Relaxed point defects in YHoLi2Te4 (P2/m)

Each is one defect in a periodic cell, named by the atoms that it adds and removes. Nearby atoms may have rearranged, and its site needn't be the most stable one. Unless it was free, the lattice is the bulk crystal's, which may come from another functional.

Li in place of one Y atom (Ho16Li33Te64Y15, charge -2), relaxed in r2SCAN+rVV10:
128
Lattice="2.6877 8.653 -14.6054 -2.6877 8.653 14.6054 12.9496 8.653 7.2965" pbc="T T T"
Li 5.645 10.771 -12.715
Te 3.918 8.653 -11.903
Li 2.046 6.549 -11.021
Li 2.048 10.759 -11.023
Te 3.331 10.817 -8.205
Y 8.475 10.807 -7.298
Y 8.5 15.144 -7.3
Te 6.486 8.655 -6.431
Te 6.501 12.987 -6.409
Te 13.645 15.141 -6.405
Li 4.387 6.492 -5.405
Li 4.385 10.815 -5.405
Ho 11.705 13.021 -5.407
Ho 11.742 17.307 -5.432
Te 2.599 4.332 -4.576
Te 2.588 8.654 -4.575
Te 2.6 12.976 -4.576
Te 9.77 10.823 -4.513
Te 9.761 15.161 -4.509
Li 7.816 8.655 -3.658
Li 7.817 12.996 -3.656
Li 0.674 6.484 -3.646
Li 0.677 10.824 -3.646
Te 5.862 10.824 -2.801
Te 5.872 15.16 -2.803
Te 13.016 17.307 -2.732
Ho 3.948 8.655 -1.92
Ho 3.928 13.021 -1.904
Li 11.251 15.143 -1.917
Te 1.975 6.487 -0.905
Te 1.975 10.822 -0.905
Te 9.131 12.987 -0.902
Te 1.989 15.141 -0.909
Te 9.13 17.307 -0.9
Li 0.002 0.011 -0.001
Y 7.158 10.806 -0.015
Y 14.292 12.981 -0.008
Y 7.133 15.145 -0.012
Y 14.292 17.308 -0.024
Te 5.183 4.341 0.9
Te 5.167 8.655 0.9
Te 12.304 10.819 0.894
Te 5.182 12.969 0.901
Te 12.304 15.149 0.899
Te 5.181 17.307 0.905
Te 12.304 19.467 0.899
Li 3.043 6.487 1.887
Li 3.042 10.821 1.887
Ho 10.335 12.976 1.923
Li 2.965 15.188 1.883
Ho 10.332 17.308 1.913
Ho 10.336 21.641 1.923
Ho 10.368 8.655 2.015
Te 1.255 4.35 2.735
Te 1.258 8.654 2.735
Te 1.254 12.959 2.736
Te 8.41 6.481 2.798
Te 8.409 10.83 2.798
Te 8.417 15.148 2.791
Te 8.418 19.468 2.792
Li 6.473 4.329 3.647
Li 6.483 8.654 3.647
Li 6.473 12.981 3.647
Li 6.463 17.308 3.647
Li 13.585 10.764 3.706
Te 4.528 6.495 4.502
Te 4.528 10.814 4.502
Te 4.536 15.133 4.493
Te 4.536 19.482 4.493
Te 11.689 13.004 4.558
Te 11.687 17.308 4.56
Te 11.692 21.613 4.557
Ho 2.578 17.307 5.275
Ho 2.611 4.322 5.371
Ho 2.615 8.655 5.381
Li 9.979 10.767 5.407
Ho 2.611 12.988 5.37
Li 9.902 15.142 5.406
Li 9.904 19.478 5.406
Te 0.643 6.496 6.395
Te 7.766 8.654 6.387
Te 0.644 10.814 6.394
Te 7.764 12.993 6.393
Te 0.642 15.145 6.401
Te 7.78 17.309 6.393
Te 7.763 21.623 6.393
Y -1.345 4.328 7.301
Y -1.346 8.657 7.317
Y 5.813 10.818 7.306
Y 12.947 12.897 7.294
Y 5.789 15.157 7.306
Y 12.948 17.308 7.295
Y 12.948 21.72 7.295
Te 3.816 8.655 8.194
Te 10.957 10.821 8.202
Te 3.814 12.977 8.195
Te 10.969 15.142 8.198
Te 10.971 19.475 8.197
Li 1.693 6.49 9.212
Li 1.695 10.821 9.211
Ho 9.018 12.942 9.198
Ho 8.996 17.309 9.213
Te -0.072 8.656 10.024
Te 7.074 10.803 10.096
Te 7.083 15.14 10.092
Li 5.129 8.655 10.95
Li 5.129 12.967 10.949
Li 12.269 15.14 10.94
Li 12.27 19.478 10.94
Te 3.184 10.802 11.803
Te 3.174 15.139 11.804
Te 10.346 12.987 11.87
Te 10.358 17.31 11.867
Te 10.347 21.63 11.87
Ho 1.203 8.655 12.724
Li 8.564 10.821 12.687
Ho 1.241 12.942 12.701
Li 8.56 15.146 12.697
Li 8.558 19.472 12.698
Te -0.698 10.823 13.698
Te 6.445 12.976 13.702
Te 6.458 17.309 13.719
Y 4.446 10.817 14.594
Y 4.472 15.157 14.589
Te 9.618 15.146 15.498
Li 10.899 15.205 18.309
Te 9.029 17.31 19.193
Li 7.301 15.195 20.008

Li in place of one Ho atom (Ho15Li33Te64Y16, charge -2), relaxed in r2SCAN+rVV10:
128
Lattice="2.6877 8.653 -14.6054 -2.6877 8.653 14.6054 12.9496 8.653 7.2965" pbc="T T T"
Y 2.728 8.652 -14.499
Li 5.668 10.753 -12.607
Te 3.933 8.651 -11.822
Li 2.083 6.553 -10.944
Li 2.084 10.75 -10.944
Li 9.103 12.931 -10.908
Ho 5.316 12.896 -9.225
Te 3.319 10.825 -8.209
Y 1.371 4.353 -7.309
Y 1.412 8.652 -7.333
Y 8.425 10.775 -7.329
Y 1.371 12.953 -7.309
Y 8.486 15.133 -7.312
Te 6.505 8.652 -6.364
Te 6.503 12.989 -6.394
Te 13.636 15.135 -6.4
Li 4.414 6.541 -5.479
Li 4.415 10.76 -5.48
Ho 11.662 12.976 -5.378
Ho 11.675 17.305 -5.378
Te 2.599 4.326 -4.555
Te 2.582 8.651 -4.554
Te 2.598 12.976 -4.555
Te 9.751 10.82 -4.509
Te 9.748 15.146 -4.502
Li 0.674 6.49 -3.655
Li 0.674 10.814 -3.655
Li 7.813 12.971 -3.661
Li 0.669 15.142 -3.642
Te 5.869 10.814 -2.795
Te 5.872 15.142 -2.795
Te 13.007 17.306 -2.732
Ho 3.957 8.652 -1.927
Ho 3.958 12.977 -1.918
Li 11.253 15.14 -1.901
Li 11.254 19.473 -1.901
Te 1.98 6.491 -0.898
Te 1.98 10.813 -0.898
Te 9.128 12.981 -0.898
Te 1.986 15.135 -0.9
Te 9.122 17.306 -0.899
Y 7.15 6.49 0.005
Y 7.15 10.814 0.005
Y -0.004 12.982 0.016
Y 7.14 15.141 0.014
Y 7.14 19.469 0.014
Te 5.163 4.332 0.894
Te 5.16 8.652 0.899
Te 12.31 10.817 0.903
Te 5.163 12.973 0.894
Te 12.312 15.153 0.901
Te 5.163 17.305 0.894
Te 12.312 19.458 0.901
Li 3.043 6.487 1.914
Li 3.044 10.817 1.914
Ho 10.342 12.988 1.921
Ho 10.341 17.305 1.916
Ho 10.342 21.622 1.921
Ho 10.347 8.652 1.96
Li 2.984 15.202 1.996
Te 1.247 4.347 2.735
Te 1.247 8.652 2.738
Te 1.248 12.957 2.736
Te 8.417 6.479 2.808
Te 8.417 10.826 2.808
Te 8.425 15.15 2.8
Te 8.425 19.461 2.801
Li 6.452 8.652 3.665
Li 13.618 10.814 3.654
Li 6.417 13.025 3.697
Li 6.351 17.306 3.729
Te 4.515 6.491 4.512
Te 4.515 10.813 4.512
Te 4.557 15.123 4.49
Te 4.555 19.486 4.489
Te 11.694 12.988 4.573
Te 11.69 17.306 4.574
Te 11.693 21.624 4.573
Ho 2.606 8.653 5.394
Li 9.909 10.816 5.407
Ho 2.629 13.061 5.381
Li 9.886 15.144 5.41
Li 2.78 17.302 5.352
Li 9.886 19.468 5.411
Li 9.908 23.795 5.407
Te 0.647 6.487 6.398
Te 7.78 8.653 6.405
Te 0.647 10.818 6.399
Te 7.779 12.989 6.42
Te 0.632 15.132 6.396
Te 7.789 17.305 6.408
Te 7.779 21.622 6.419
Y -1.335 8.652 7.304
Y 5.798 10.825 7.293
Y 12.945 12.976 7.312
Y 5.738 15.182 7.278
Y 12.941 17.305 7.305
Te 3.823 8.652 8.209
Te 10.948 10.822 8.205
Te 3.815 12.968 8.212
Te 10.957 15.145 8.212
Te 10.956 19.465 8.212
Li 1.695 6.478 9.197
Li 1.696 10.825 9.197
Ho 8.975 12.981 9.227
Ho 8.965 17.305 9.226
Te -0.086 8.652 10.042
Te 7.061 10.812 10.103
Te 7.065 15.137 10.098
Li 5.126 12.986 10.945
Li 5.111 17.305 10.88
Li 5.125 8.653 10.955
Li 12.272 15.136 10.966
Li 12.273 19.476 10.966
Te 3.184 10.815 11.811
Te 3.181 15.142 11.81
Te 10.339 12.982 11.866
Te 10.345 17.306 11.869
Te 10.337 21.63 11.866
Ho 1.267 8.652 12.695
Ho 1.27 12.981 12.688
Li 8.561 15.136 12.695
Li 8.56 19.476 12.695
Te -0.701 10.822 13.705
Te 6.44 12.976 13.707
Te 6.444 17.305 13.721
Te 9.622 15.142 15.508
Te 9.018 17.305 19.204
